Relaxed structures from a DFT study of the gas-phase ligand exchange Si(CH3)3(N(CH3)2) + Al(CH3)3 → Si(CH3)4 + Al(N(CH3)2)(CH3)2

They can include metastable forms and fragments. Learned potentials proposed many of the starting structures.

The reactants' complex (1 Al, 8 C, 24 H, 1 N and 1 Si atoms, singlet), relaxed in ωB97X-D3(BJ):
35
pbc="F F F"
C 1.876 0.627 -0.406
H 2.546 1.111 0.322
H 1.922 1.185 -1.354
H 2.225 -0.396 -0.597
N 0.479 0.601 0.087
C 0.076 1.968 0.494
H -1.008 2 0.666
H 0.598 2.284 1.413
H 0.316 2.676 -0.309
Si 0.319 -0.542 1.485
C 1.778 -0.262 2.623
H 1.622 -0.849 3.543
H 2.729 -0.594 2.179
H 1.886 0.792 2.922
C -1.243 -0.158 2.422
H -1.19 0.818 2.928
H -2.133 -0.177 1.78
H -1.371 -0.927 3.201
C 0.348 -2.298 0.881
H -0.505 -2.526 0.228
H 1.272 -2.535 0.335
H 0.298 -2.962 1.76
Al -0.679 0.097 -1.564
C -2.458 -0.42 -0.855
H -3.102 -0.605 -1.734
H -2.499 -1.339 -0.247
H -2.957 0.381 -0.282
C 0.33 -1.317 -2.517
H -0.295 -1.646 -3.369
H 0.573 -2.229 -1.948
H 1.27 -0.945 -2.961
C -0.733 1.793 -2.594
H 0.252 2.248 -2.804
H -1.367 2.578 -2.146
H -1.174 1.568 -3.582
